Relaxed point defects in CdIn4As4Se (R3m)

Each is one defect in a periodic cell, named by the atoms that it adds and removes. Nearby atoms may have rearranged, and its site needn't be the most stable one. Unless it was free, the lattice is the bulk crystal's, which may come from another functional.

In in place of one Se atom (As28Cd7In29Se6, charge +2, atomic moments summing to 0.6 μB), loosely relaxed in r2SCAN:
70
Lattice="-8.6385 -7.4811 0 2.1596 -11.2217 0 0 -2.4937 17.6947" pbc="T T T"
Cd -6.508 -10.612 0.109
Cd -0.53 -7.753 0.101
In -6.663 -13.61 0.934
As -4.379 -14.925 2.37
As -4.377 -7.46 2.533
As -6.535 -18.704 2.565
As -2.18 -11.188 2.561
As -2.241 -3.668 2.573
As -6.526 -11.229 2.657
As -0.032 -7.442 2.656
In -4.341 -4.991 3.439
In -6.438 -16.243 3.472
In -4.266 -12.496 3.481
In -0.043 -12.429 3.519
In -2.283 -8.747 3.505
In -6.521 -8.634 3.509
In -0.153 -4.912 3.556
As -6.469 -16.206 6.109
As -4.329 -12.481 6.118
As -6.482 -8.738 6.135
As -2.157 -8.712 6.133
As -4.339 -4.978 6.101
As -0.016 -12.46 6.154
As -0.016 -4.978 6.174
In -4.309 -17.468 6.997
In -6.477 -13.735 7
In -2.166 -13.73 7.016
In -4.303 -9.995 6.982
In 0.018 -9.972 6.996
In -2.172 -6.237 7.028
In -0.006 -2.483 7.021
As -4.273 -17.476 9.641
As -6.449 -13.742 9.647
As -4.277 -9.996 9.628
As 0.03 -9.988 9.647
As -2.135 -13.753 9.663
As -2.091 -6.277 9.69
As 0.038 -2.491 9.667
In -6.434 -18.697 10.511
In -4.298 -15.006 10.522
In -6.428 -11.252 10.473
In -2.117 -11.262 10.491
In -4.268 -7.515 10.505
In -2.106 -3.777 10.486
In 0.095 -7.543 10.602
As -6.41 -11.276 13.127
As -2.093 -11.25 13.15
As -2.049 -3.778 13.139
As -6.399 -18.686 13.181
As -4.281 -15.013 13.193
As -4.253 -7.507 13.159
As 0.219 -7.617 13.311
In -2.066 -16.212 13.917
In -4.241 -12.52 13.939
In 0.1 -12.502 13.918
In -6.425 -8.799 13.918
In -2.059 -8.75 13.938
In 0.095 -5.089 13.942
In -6.22 -16.352 14.484
Se -2.168 -16.184 16.572
Se -0.037 -12.497 16.589
Se -4.299 -12.42 16.611
Se -6.562 -8.731 16.573
Se -2.228 -8.677 16.608
Se -0.071 -4.949 16.605
Cd -4.443 -17.379 17.22
Cd -4.392 -9.899 17.617
Cd -2.189 -13.746 17.655
Cd 2.104 -13.683 17.661
Cd -2.201 -6.214 17.676

In in place of one Se atom (As28Cd7In29Se6, charge -2, atomic moments summing to 0.5 μB), relaxed in r2SCAN:
70
Lattice="-8.6385 -7.4811 0 2.1596 -11.2217 0 0 -2.4937 17.6947" pbc="T T T"
Cd -4.392 -7.537 0.014
Cd -6.579 -11.072 0.083
As -6.467 -18.686 2.596
As -4.247 -15.008 2.611
As -2.161 -11.235 2.595
As -4.307 -7.491 2.626
As -0.044 -7.519 2.623
As -2.13 -3.754 2.608
As -6.468 -11.181 2.698
In -6.455 -16.19 3.443
In -4.302 -12.521 3.449
In 0.023 -12.477 3.441
In -2.159 -8.768 3.519
In -6.465 -8.705 3.523
In -4.277 -5.009 3.515
In 0.027 -5.033 3.466
As -6.474 -16.207 6.117
As -4.31 -12.477 6.126
As 0.019 -12.465 6.109
As 0.006 -5.01 6.133
As -2.171 -8.752 6.177
As -6.476 -8.709 6.177
As -4.292 -4.995 6.173
In -4.309 -17.442 7.022
In -6.46 -13.73 7.009
In -2.13 -13.716 6.99
In -4.323 -10.004 7.027
In 0.021 -9.988 7.004
In -2.139 -6.259 7.029
In 0.012 -2.524 6.982
As -2.141 -13.7 9.64
As 0.005 -2.523 9.631
As -4.335 -17.445 9.665
As -6.476 -13.732 9.66
As -4.331 -9.987 9.68
As 0.004 -9.974 9.657
As -2.172 -6.243 9.671
In -6.476 -18.746 10.516
In -4.284 -14.955 10.543
In -6.48 -11.255 10.543
In -2.145 -11.225 10.543
In -4.337 -7.49 10.533
In -2.151 -3.751 10.525
In -0.005 -7.487 10.557
As -6.488 -18.72 13.138
As -4.367 -15.003 13.165
As -6.476 -11.257 13.194
As -2.162 -11.224 13.197
As -4.356 -7.488 13.18
As 0.037 -7.53 13.183
As -2.155 -3.755 13.174
In -2.178 -16.203 14.002
In -4.3 -12.532 14.022
In 0.024 -12.487 14.023
In -6.514 -8.763 14.027
In -2.158 -8.71 14.003
In 0 -5.048 14.017
In -6.467 -16.307 14.287
Se -2.001 -16.199 16.627
Se -2.353 -8.677 16.63
Se -0.023 -4.827 16.648
Se -4.328 -12.483 16.66
Se -0.082 -12.382 16.653
Se -6.476 -8.737 16.657
In -6.454 -16.165 16.994
Cd -4.19 -17.404 17.64
Cd -2.172 -13.741 17.669
Cd 2.093 -13.555 17.676
Cd -0.166 -9.814 17.669
Cd -2.056 -6.23 17.69

In in place of one As atom (As27Cd7In29Se7, charge -2), loosely relaxed in r2SCAN:
70
Lattice="-8.6385 -7.4811 0 2.1596 -11.2217 0 0 -2.4937 17.6947" pbc="T T T"
Cd -2.211 -11.27 0.034
Cd -6.494 -11.159 0.029
Cd -4.262 -7.495 0.019
As -6.483 -18.698 2.613
As -4.323 -14.957 2.608
As -6.487 -11.202 2.634
As -2.183 -11.233 2.638
As -4.314 -7.473 2.622
As -0.004 -7.489 2.589
As -2.149 -3.731 2.576
In -6.474 -16.213 3.477
In -4.332 -12.483 3.5
In 0.004 -12.477 3.475
In -6.473 -8.721 3.494
In -2.155 -8.736 3.473
In -4.299 -4.977 3.455
In 0.001 -5.009 3.461
As -6.478 -16.209 6.131
As 0.002 -12.46 6.131
As -6.487 -8.715 6.145
As -2.182 -8.721 6.121
As -4.293 -4.962 6.108
As -0.002 -5.012 6.115
As -4.331 -12.467 6.156
In -4.279 -17.436 6.988
In -6.477 -13.734 7.029
In -2.148 -13.709 7.02
In -4.325 -9.977 7.023
In -0.015 -9.963 6.991
In -2.157 -6.243 7.021
In 0.002 -2.53 6.99
As -4.309 -17.442 9.612
As -0.011 -9.962 9.614
As -0.005 -2.505 9.614
As -6.475 -13.72 9.677
As -2.157 -13.699 9.667
As -4.33 -9.977 9.672
As -2.165 -6.234 9.672
In -6.471 -18.706 10.523
In -2.146 -3.74 10.545
In -4.299 -14.979 10.554
In -6.494 -11.226 10.554
In -2.144 -11.208 10.557
In -4.332 -7.483 10.55
In 0.005 -7.498 10.556
In -6.492 -18.681 13.219
As -0.118 -14.989 13.198
As -4.277 -14.915 13.207
As -6.47 -11.265 13.207
As -2.172 -11.198 13.211
As -4.295 -7.584 13.205
As 0.038 -7.385 13.209
In -2.203 -16.328 13.996
In -4.294 -12.457 14.011
In -2.069 -8.708 13.989
In -0.06 -4.917 13.985
In -6.442 -16.157 14.07
In -0.021 -12.512 14.075
In -6.485 -8.785 14.086
Se -0.013 -4.952 16.649
Se -2.182 -16.238 16.655
Se -4.32 -12.464 16.668
Se -2.131 -8.724 16.651
Se -6.476 -16.123 16.755
Se -0.079 -12.512 16.757
Se -6.426 -8.766 16.764
Cd -4.346 -17.467 17.687
Cd 2.146 -13.692 17.692
Cd 0.026 -9.988 17.667
Cd -2.154 -6.229 17.657

In in place of one As atom (As27Cd7In29Se7, charge -1, atomic moments summing to 0.6 μB), relaxed in r2SCAN:
70
Lattice="-8.6385 -7.4811 0 2.1596 -11.2217 0 0 -2.4937 17.6947" pbc="T T T"
Cd -6.479 -18.684 0.005
Cd -4.31 -14.985 0.02
Cd -2.212 -11.269 0.038
Cd -6.489 -11.137 0.049
Cd -4.256 -7.498 0.024
Cd 0.001 -7.501 0.014
As -6.484 -18.698 2.614
As -4.318 -14.957 2.626
As -6.484 -11.206 2.644
As -2.179 -11.227 2.637
As -4.313 -7.475 2.621
As -0.005 -7.491 2.615
As -2.153 -3.731 2.582
In -6.47 -16.215 3.481
In -4.324 -12.48 3.502
In 0.003 -12.477 3.473
In -6.472 -8.72 3.487
In -2.16 -8.735 3.481
In -4.297 -4.982 3.464
In -0.002 -5.007 3.46
As -6.478 -16.209 6.135
As -0.003 -12.464 6.128
As -6.482 -8.718 6.136
As -2.183 -8.718 6.129
As -4.294 -4.967 6.118
As 0 -5.014 6.111
As -4.326 -12.468 6.157
In -4.283 -17.444 6.975
In -6.476 -13.73 7.016
In -2.149 -13.716 7.018
In -4.323 -9.979 7.014
In -0.016 -9.969 6.973
In -2.152 -6.24 7.019
In 0.005 -2.529 6.955
As -4.31 -17.458 9.603
As -0.021 -9.973 9.602
As -0.005 -2.528 9.58
As -6.479 -13.717 9.672
As -2.167 -13.718 9.675
As -4.333 -9.977 9.667
As -2.156 -6.237 9.676
In -6.482 -18.74 10.446
In -4.32 -15 10.53
In -6.493 -11.224 10.541
In -2.155 -11.221 10.531
In -4.323 -7.486 10.531
In 0.014 -7.512 10.533
In -2.143 -3.74 10.533
In -6.475 -18.719 13.147
As -4.33 -15 13.2
As -0.031 -14.914 13.198
As -6.486 -11.202 13.203
As -2.256 -11.218 13.19
As -4.238 -7.508 13.19
As 0.04 -7.434 13.201
In -2.147 -16.246 14.003
In -4.374 -12.506 14.016
In -2.089 -8.731 14.008
In -0.025 -4.934 14.009
In -0.105 -12.411 14.107
In -6.403 -8.69 14.102
In -6.492 -16.17 14.192
Se -2.171 -16.227 16.65
Se -4.322 -12.471 16.66
Se -2.129 -8.725 16.653
Se -0.01 -4.961 16.655
Se -6.475 -16.144 16.813
Se -0.065 -12.501 16.754
Se -6.419 -8.761 16.756
Cd -2.157 -6.23 17.671

In in place of one Cd atom (As28Cd6In29Se7, charge +1), relaxed in r2SCAN:
70
Lattice="-8.6385 -7.4811 0 2.1596 -11.2217 0 0 -2.4937 17.6947" pbc="T T T"
Cd -4.351 -14.932 0.023
Cd -2.18 -11.25 0.022
Cd -6.44 -11.217 0.021
In 2.156 -11.22 0.028
Cd -4.296 -7.497 0.026
Cd -0.004 -7.443 0.025
Cd -2.195 -3.741 0.025
As -6.484 -18.699 2.632
As -4.314 -14.955 2.616
As -6.487 -11.231 2.615
As -2.174 -11.211 2.615
As -4.315 -7.471 2.617
As -0.016 -7.476 2.617
As -2.162 -3.748 2.617
In -6.476 -16.167 3.48
In -4.317 -12.474 3.492
In -0.039 -12.497 3.478
In -6.433 -8.76 3.477
In -2.157 -8.735 3.495
In -4.315 -4.993 3.494
In 0.001 -4.996 3.496
As -6.483 -16.215 6.135
As -4.325 -12.464 6.145
As 0.005 -12.458 6.133
As -6.488 -8.722 6.133
As -2.168 -8.724 6.147
As -4.321 -4.979 6.147
As -0.005 -4.989 6.148
In -4.31 -17.46 7.003
In -6.474 -13.727 7.002
In -2.151 -13.713 7.001
In -4.32 -9.98 7.007
In -0.001 -9.976 7.007
In -2.159 -6.242 7.013
In 0.005 -2.503 7.003
As -4.321 -17.455 9.664
As -6.482 -13.719 9.663
As -2.158 -13.709 9.662
As -4.32 -9.974 9.669
As -0.004 -9.967 9.669
As -2.168 -6.236 9.674
As -0.002 -2.491 9.665
In -6.475 -18.707 10.517
In -4.311 -14.969 10.517
In -6.474 -11.232 10.516
In -2.151 -11.228 10.531
In -4.32 -7.493 10.535
In 0.004 -7.482 10.532
In -2.155 -3.748 10.519
As -6.482 -18.69 13.188
As -4.321 -14.959 13.182
As -6.473 -11.225 13.186
As -2.151 -11.22 13.203
As -4.33 -7.489 13.206
As -0.006 -7.469 13.205
As -2.173 -3.745 13.191
In -6.474 -16.204 14.029
In -2.168 -16.223 14.034
In -4.304 -12.48 14.028
In 0.021 -12.485 14.016
In -6.492 -8.745 14.014
In -2.154 -8.735 14.038
In 0.004 -4.975 14.015
Se -6.495 -16.189 16.664
Se -2.179 -16.22 16.667
Se -4.305 -12.461 16.663
Se 0.03 -12.484 16.695
Se -6.522 -8.746 16.694
Se -2.167 -8.718 16.672
Se -0.005 -4.942 16.693

Se in place of one As atom (As63Cd16In64Se17, charge +1), relaxed in r2SCAN:
160
Lattice="-17.2769 0 0 -8.6385 -14.9623 0 -8.6385 4.9874 17.6947" pbc="T T T"
Cd -19.434 -11.221 0.004
Cd -15.12 -11.221 0.003
Cd -17.276 -7.485 0.004
Cd -12.956 -7.479 0.004
Cd -8.638 -7.474 0.006
Cd -4.321 -7.481 0.004
Cd -10.791 -3.745 0.006
Cd -6.485 -3.746 0.006
Cd -8.638 -0.003 0.004
As -23.739 -11.225 2.597
As -19.435 -11.223 2.607
As -15.119 -11.223 2.607
As -10.816 -11.224 2.595
As -21.592 -7.484 2.607
As -17.276 -7.487 2.607
As -12.959 -7.484 2.607
As -8.637 -7.482 2.608
As -19.421 -3.756 2.596
As -15.126 -3.757 2.596
As -10.796 -3.742 2.609
As -6.476 -3.743 2.609
Se -17.272 0 2.62
As -12.95 0.016 2.597
As -8.637 0.001 2.608
As -4.323 0.015 2.596
In -21.584 -12.461 3.492
In -17.277 -12.47 3.477
In -12.97 -12.463 3.489
In -25.917 -12.354 3.511
In -23.755 -8.721 3.474
In -19.435 -8.73 3.476
In -15.116 -8.73 3.476
In -10.796 -8.72 3.475
In -21.6 -4.992 3.475
In -17.274 -5.006 3.492
In -12.948 -4.992 3.476
In -8.636 -4.989 3.476
In -19.535 -1.307 3.514
In -15.013 -1.309 3.514
In -10.79 -1.252 3.476
In -6.484 -1.253 3.475
As -25.914 -12.481 6.146
As -21.588 -12.464 6.143
As -17.276 -12.468 6.135
As -12.963 -12.465 6.141
As -23.754 -8.729 6.132
As -19.435 -8.728 6.135
As -15.117 -8.729 6.135
As -10.798 -8.729 6.132
As -21.593 -4.988 6.132
As -17.275 -4.995 6.143
As -12.957 -4.988 6.133
As -8.637 -4.987 6.134
As -19.424 -1.241 6.148
As -15.126 -1.24 6.148
As -10.798 -1.245 6.133
As -6.477 -1.246 6.132
In -25.914 -9.967 6.999
In -21.593 -9.968 7.006
In -17.276 -9.975 7.004
In -12.958 -9.97 7.006
In -23.754 -6.234 6.999
In -19.439 -6.238 7.006
In -15.111 -6.239 7.006
In -10.796 -6.234 6.999
In -21.601 -2.498 6.999
In -17.275 -2.511 7.011
In -12.95 -2.497 7
In -8.637 -2.494 7
In -10.791 1.245 7.006
In -6.484 1.245 7.006
In -19.45 1.256 7.009
In -15.101 1.257 7.01
As -25.914 -9.977 9.656
As -21.594 -9.974 9.665
As -17.275 -9.975 9.665
As -12.956 -9.975 9.665
As -23.752 -6.235 9.659
As -19.434 -6.235 9.665
As -15.115 -6.236 9.665
As -10.798 -6.236 9.66
As -21.592 -2.492 9.657
As -17.274 -2.494 9.665
As -12.957 -2.493 9.657
As -8.636 -2.492 9.66
As -19.434 1.247 9.663
As -15.115 1.247 9.664
As -10.795 1.247 9.665
As -6.478 1.247 9.665
In -28.073 -11.22 10.529
In -23.753 -11.22 10.529
In -19.434 -11.221 10.531
In -15.116 -11.222 10.531
In -25.913 -7.481 10.522
In -21.594 -7.481 10.533
In -17.275 -7.483 10.531
In -12.956 -7.483 10.533
In -23.754 -3.741 10.523
In -19.436 -3.742 10.528
In -15.113 -3.742 10.528
In -10.795 -3.742 10.523
In -21.595 -0.001 10.528
In -17.275 0 10.53
In -12.954 -0.001 10.528
In -8.636 0 10.533
As -28.071 -11.222 13.19
As -23.754 -11.222 13.19
As -19.434 -11.222 13.197
As -15.115 -11.222 13.197
As -25.913 -7.482 13.186
As -21.591 -7.482 13.198
As -17.274 -7.482 13.197
As -12.957 -7.483 13.197
As -23.753 -3.74 13.186
As -19.434 -3.74 13.19
As -15.114 -3.74 13.19
As -10.795 -3.741 13.186
As -21.593 -0.001 13.19
As -17.274 0 13.191
As -12.955 -0.002 13.19
As -8.636 0.003 13.198
In -28.07 -8.728 14.037
In -23.754 -8.728 14.037
In -19.432 -8.73 14.041
In -15.117 -8.73 14.041
In -25.912 -4.988 14.034
In -21.594 -4.986 14.036
In -17.274 -4.985 14.034
In -12.954 -4.987 14.036
In -23.752 -1.248 14.037
In -19.433 -1.247 14.039
In -15.114 -1.247 14.039
In -10.795 -1.249 14.036
In -21.591 2.492 14.034
In -17.274 2.493 14.04
In -12.957 2.491 14.035
In -8.636 2.496 14.042
Se -32.385 -8.723 16.689
Se -28.071 -8.725 16.669
Se -23.757 -8.725 16.669
Se -19.443 -8.722 16.689
Se -30.23 -4.985 16.668
Se -25.915 -4.986 16.665
Se -21.599 -4.984 16.668
Se -17.276 -4.978 16.666
Se -28.073 -1.249 16.668
Se -23.756 -1.247 16.668
Se -19.437 -1.246 16.669
Se -15.115 -1.246 16.669
Se -25.914 2.489 16.691
Se -21.588 2.492 16.666
Se -17.276 2.496 16.67
Se -12.963 2.49 16.667
Cd -17.276 -9.972 17.611
Cd -19.435 -6.212 17.684
Cd -15.118 -6.214 17.686
Cd -23.736 1.239 17.686
Cd -10.816 1.237 17.686
Cd -21.578 4.976 17.687
Cd -12.975 4.975 17.686

One Se vacancy (As28Cd7In28Se6, charge -2), relaxed in r2SCAN+rVV10:
69
Lattice="-8.5987 -7.4467 0 2.1497 -11.17 0 0 -2.4822 17.6174" pbc="T T T"
As -4.361 -14.843 2.331
As -6.507 -11.161 2.477
As -0.035 -7.41 2.485
As -6.477 -18.582 2.567
As -2.179 -11.136 2.563
As -4.334 -7.45 2.569
As -2.152 -3.713 2.577
In -4.357 -4.931 3.328
In -6.469 -16.076 3.368
In -4.358 -12.409 3.361
In -0.019 -12.397 3.426
In -6.481 -8.713 3.408
In -2.14 -8.659 3.432
In 0.012 -4.986 3.479
As -4.3 -4.961 6.038
As -6.438 -16.121 6.052
As -4.308 -12.42 6.053
As -0.003 -12.397 6.102
As -6.453 -8.693 6.081
As -2.15 -8.679 6.105
As -0.008 -4.954 6.137
In -4.283 -17.379 6.953
In -6.443 -13.667 6.989
In -2.151 -13.665 6.963
In -4.294 -9.949 6.964
In 0.021 -9.916 6.979
In -2.146 -6.213 7.013
In 0.008 -2.472 7
As -4.276 -17.387 9.608
As -6.433 -13.681 9.646
As -2.135 -13.674 9.625
As -4.274 -9.945 9.627
As 0.021 -9.933 9.644
As -2.08 -6.239 9.694
As 0.034 -2.472 9.652
In -6.412 -11.202 10.521
In -2.119 -11.203 10.536
In -4.269 -7.46 10.523
In -2.109 -3.736 10.514
In -6.418 -18.611 10.564
In -4.274 -14.928 10.552
In 0.088 -7.508 10.695
As -6.399 -18.508 13.208
As -4.376 -14.968 13.193
As -6.418 -11.226 13.163
As -2.117 -11.19 13.19
As -4.266 -7.451 13.169
As -2.081 -3.725 13.16
As 0.271 -7.631 13.388
In -2.129 -16.093 13.948
In -4.249 -12.496 14.021
In 0.107 -12.401 14.023
In -6.455 -8.738 13.958
In -2.067 -8.671 14.02
In 0.032 -5.092 14.007
In -6.053 -16.357 14.906
Se -2.111 -15.981 16.586
Se -4.569 -12.664 16.639
Se 0.013 -12.039 16.643
Se -6.467 -8.688 16.593
Se -2.329 -8.746 16.633
Se -0.075 -4.89 16.623
Cd -4.467 -17.203 17.233
Cd -6.905 -14.284 17.498
Cd 0.242 -9.238 17.488
Cd 2.037 -13.546 17.568
Cd -2.139 -13.442 17.559
Cd -4.444 -10.152 17.586
Cd -2.213 -6.223 17.574

One Se vacancy (As28Cd7In28Se6, charge -1, atomic moments summing to 0.5 μB), loosely relaxed in r2SCAN+rVV10:
69
Lattice="-8.5987 -7.4467 0 2.1497 -11.17 0 0 -2.4822 17.6174" pbc="T T T"
As -4.362 -14.847 2.378
As -6.501 -11.197 2.498
As -0.01 -7.404 2.503
As -6.48 -18.599 2.572
As -2.173 -11.148 2.563
As -4.332 -7.441 2.559
As -2.159 -3.711 2.576
In -6.459 -16.1 3.393
In -4.336 -12.415 3.396
In -0.021 -12.406 3.448
In -6.476 -8.718 3.388
In -2.148 -8.667 3.405
In -4.347 -4.935 3.35
In -0.009 -4.977 3.496
As -6.443 -16.126 6.065
As -4.303 -12.42 6.071
As -0.01 -12.405 6.116
As -6.45 -8.7 6.064
As -2.143 -8.671 6.079
As -4.305 -4.96 6.05
As -0.008 -4.95 6.147
In -4.286 -17.389 6.944
In -6.441 -13.667 6.987
In -2.155 -13.671 6.986
In -4.285 -9.941 6.951
In 0.012 -9.921 6.975
In -2.149 -6.214 7.005
In 0.009 -2.464 7.003
As -4.274 -17.386 9.605
As -6.436 -13.666 9.643
As -2.148 -13.68 9.648
As -4.273 -9.937 9.614
As 0.008 -9.935 9.638
As -2.091 -6.23 9.684
As 0.025 -2.452 9.66
In -6.418 -11.183 10.506
In -2.13 -11.202 10.528
In -4.268 -7.46 10.516
In -2.111 -3.732 10.513
In -6.421 -18.584 10.559
In -4.298 -14.935 10.553
In 0.078 -7.501 10.641
As -6.407 -18.502 13.219
As -4.372 -14.96 13.21
As -6.421 -11.209 13.152
As -2.124 -11.186 13.184
As -4.269 -7.445 13.165
As -2.088 -3.718 13.165
As 0.22 -7.595 13.334
In -2.129 -16.098 13.953
In -4.259 -12.479 14.015
In 0.092 -12.397 14.018
In -6.453 -8.723 13.952
In -2.082 -8.674 14.005
In 0.034 -5.068 13.993
In -6.21 -16.262 14.783
Se -2.173 -16.011 16.59
Se -4.539 -12.598 16.64
Se 0.037 -12.127 16.649
Se -2.217 -8.74 16.632
Se -6.486 -8.647 16.588
Se -0.026 -4.977 16.622
Cd -4.523 -17.19 17.311
Cd -6.754 -14.238 17.515
Cd 0.294 -9.407 17.51
Cd 2.08 -13.619 17.578
Cd -2.152 -13.469 17.566
Cd -4.406 -10.065 17.574
Cd -2.23 -6.216 17.578

One As vacancy (As27Cd7In28Se7, charge -3), relaxed in r2SCAN+rVV10:
69
Lattice="-8.5987 -7.4467 0 2.1497 -11.17 0 0 -2.4822 17.6174" pbc="T T T"
As -6.459 -18.608 2.539
As -2.149 -11.157 2.536
As -4.287 -14.901 2.604
As -6.449 -11.155 2.596
As -0.011 -7.461 2.592
As -4.295 -7.438 2.55
As -2.16 -3.724 2.571
In -0.003 -12.411 3.447
In -6.444 -8.67 3.443
In 0.003 -4.979 3.439
In -6.442 -16.15 3.475
In -4.28 -12.415 3.45
In -2.153 -8.7 3.477
In -4.289 -4.985 3.497
As -6.455 -16.147 6.133
As -4.291 -12.415 6.115
As -0.022 -12.416 6.107
As -6.461 -8.679 6.094
As -2.149 -8.701 6.136
As 0 -4.984 6.091
As -4.317 -4.993 6.16
In -6.439 -13.663 7.014
In -2.148 -13.683 7.049
In -4.313 -9.935 7.011
In -2.131 -6.222 7.028
In -0.001 -2.503 6.961
In -4.323 -17.408 7.094
In 0.01 -9.956 7.073
As -4.334 -9.921 9.643
As 0 -2.522 9.574
As -4.443 -17.485 9.736
As -6.446 -13.683 9.658
As -2.176 -13.692 9.694
As 0.092 -10.035 9.711
As -2.116 -6.239 9.668
In -2.163 -11.156 10.519
In -4.315 -7.417 10.523
In -2.103 -3.748 10.545
In -4.321 -14.994 10.58
In -6.478 -11.202 10.553
In 0.028 -7.545 10.574
In -6.472 -18.895 11.03
As -4.514 -15.04 13.235
As 0.105 -14.637 13.184
As -2.23 -11.205 13.16
As -6.492 -10.93 13.194
As 0.179 -7.558 13.226
As -4.255 -7.328 13.157
In 0.368 -11.849 13.582
In -6.785 -8.145 13.671
In -2.099 -15.959 13.876
In -4.446 -12.447 13.911
In -2.129 -8.672 13.875
In 0.029 -4.974 13.883
In -6.463 -16.869 14.149
Se 0.027 -12.385 16.393
Se -6.445 -8.664 16.452
Se -2.151 -16.117 16.56
Se -4.296 -12.395 16.575
Se -2.122 -8.689 16.561
Se -0.002 -4.929 16.568
Se -6.447 -16.113 16.739
Cd -6.452 -21.001 17.524
Cd -2.072 -13.614 17.521
Cd -4.324 -9.876 17.535
Cd -4.286 -17.438 17.603
Cd -6.455 -13.598 17.603
Cd 0.005 -10.018 17.598
Cd -2.145 -6.205 17.562

One As vacancy (As27Cd7In28Se7, charge +1), relaxed in r2SCAN+rVV10:
69
Lattice="-8.5987 -7.4467 0 2.1497 -11.17 0 0 -2.4822 17.6174" pbc="T T T"
Cd 1.833 -11.142 0.79
As -4.263 -14.984 2.508
As -6.432 -11.248 2.536
As -0.02 -7.456 2.518
As -4.194 -7.353 2.536
As -2.038 -3.659 2.547
As -2.13 -11.248 2.57
In 0.274 -12.224 3.165
In -2.12 -8.766 3.444
In -6.459 -15.996 3.456
In -4.281 -12.513 3.456
In 0.018 -4.977 3.509
In -4.191 -4.88 3.482
In -5.983 -8.913 3.583
As 0.094 -12.368 5.889
As -6.432 -16.177 6.079
As -4.275 -12.427 6.094
As -6.432 -8.68 6.134
As -2.127 -8.71 6.099
As 0.027 -4.989 6.137
As -4.23 -4.948 6.11
In -2.049 -13.612 6.881
In -0.014 -2.49 6.95
In -4.233 -17.347 6.961
In -6.407 -13.687 6.973
In -4.256 -9.959 7.001
In 0.022 -9.982 6.978
In -2.113 -6.252 7.01
As -2.116 -13.638 9.549
As -4.301 -17.373 9.608
As -6.446 -13.667 9.618
As -4.299 -9.945 9.645
As 0.004 -9.927 9.626
As -0.011 -2.477 9.598
As -2.17 -6.224 9.659
In -6.44 -18.627 10.498
In -4.263 -14.889 10.457
In -6.464 -11.184 10.48
In -2.125 -11.197 10.501
In -4.327 -7.473 10.528
In 0.004 -7.448 10.512
In -2.146 -3.733 10.491
As -4.305 -14.887 13.112
As -0.019 -14.897 13.148
As -6.484 -11.166 13.144
As -6.465 -18.617 13.157
As -2.142 -11.175 13.153
As -4.373 -7.475 13.193
As -0.021 -7.409 13.169
In -4.313 -12.41 13.95
In -2.164 -16.151 13.986
In -6.46 -16.129 13.964
In 0.009 -12.437 14.035
In -2.167 -8.689 13.954
In -6.52 -8.733 14.113
In -0.015 -4.938 14.072
Se -6.488 -16.103 16.591
Se -2.186 -16.142 16.609
Se -4.353 -12.383 16.576
Se -2.226 -8.689 16.581
Se 0 -12.456 16.681
Se -0.055 -4.783 16.706
Se -6.728 -8.806 16.766
Cd -4.337 -17.43 17.506
Cd -6.537 -13.596 17.536
Cd -4.427 -9.893 17.545
Cd -0.062 -9.935 17.519
Cd -2.226 -13.631 17.59
Cd -2.129 -6.216 17.558

One As vacancy (As27Cd7In28Se7, charge -1), relaxed in r2SCAN+rVV10:
69
Lattice="-8.5987 -7.4467 0 2.1497 -11.17 0 0 -2.4822 17.6174" pbc="T T T"
Cd -2.178 -11.17 0.004
Cd -0.043 -7.448 0.061
As -6.434 -18.615 2.546
As -4.304 -7.439 2.513
As -4.305 -14.913 2.55
As -6.446 -11.178 2.591
As -2.154 -11.165 2.608
As -2.15 -3.713 2.583
As -0.014 -7.437 2.651
In -4.291 -12.444 3.45
In -6.428 -8.692 3.436
In -4.293 -4.978 3.441
In -6.443 -16.159 3.464
In 0.02 -12.406 3.455
In -2.155 -8.695 3.492
In 0.006 -4.954 3.481
As -6.445 -16.156 6.124
As -4.28 -12.426 6.115
As 0.008 -12.414 6.131
As -6.416 -8.698 6.091
As -4.275 -4.977 6.101
As 0.024 -4.959 6.128
As -2.1 -8.711 6.181
In -4.275 -17.397 6.965
In -6.419 -13.678 6.986
In -2.132 -13.686 7.018
In -4.271 -9.948 7.013
In -2.115 -6.213 7.004
In 0.03 -2.476 6.982
In 0.072 -9.982 7.13
As -4.222 -17.393 9.603
As -6.407 -13.721 9.628
As 0.073 -2.518 9.625
As -2.129 -13.688 9.677
As -4.249 -9.94 9.661
As -2.053 -6.185 9.651
As 0.19 -10.063 9.842
In -6.394 -11.262 10.502
In 0.052 -7.523 10.545
In -4.197 -7.426 10.49
In -4.272 -14.959 10.564
In -2.097 -11.203 10.562
In -2.077 -3.703 10.574
In -6.123 -18.786 10.797
As -6.466 -11.103 13.133
As -4.333 -7.277 13.121
As -4.581 -15.121 13.209
As 0.078 -14.552 13.219
As -2.25 -11.256 13.204
As -0.095 -7.452 13.185
In -6.769 -8.409 13.368
In -2.136 -15.925 13.933
In -2.307 -8.715 13.93
In -0.026 -4.911 13.948
In -6.829 -16.627 14.039
In -4.443 -12.561 13.986
In 0.227 -11.857 14.04
Se -6.545 -8.618 16.22
Se -6.495 -16.152 16.63
Se -2.177 -16.113 16.58
Se -4.34 -12.399 16.609
Se -0.027 -12.387 16.639
Se -2.184 -8.675 16.581
Se -0.01 -4.926 16.59
Cd -6.383 -21.008 17.544
Cd -4.33 -17.468 17.547
Cd -4.427 -9.84 17.485
Cd -6.487 -13.655 17.607
Cd -2.159 -6.183 17.588
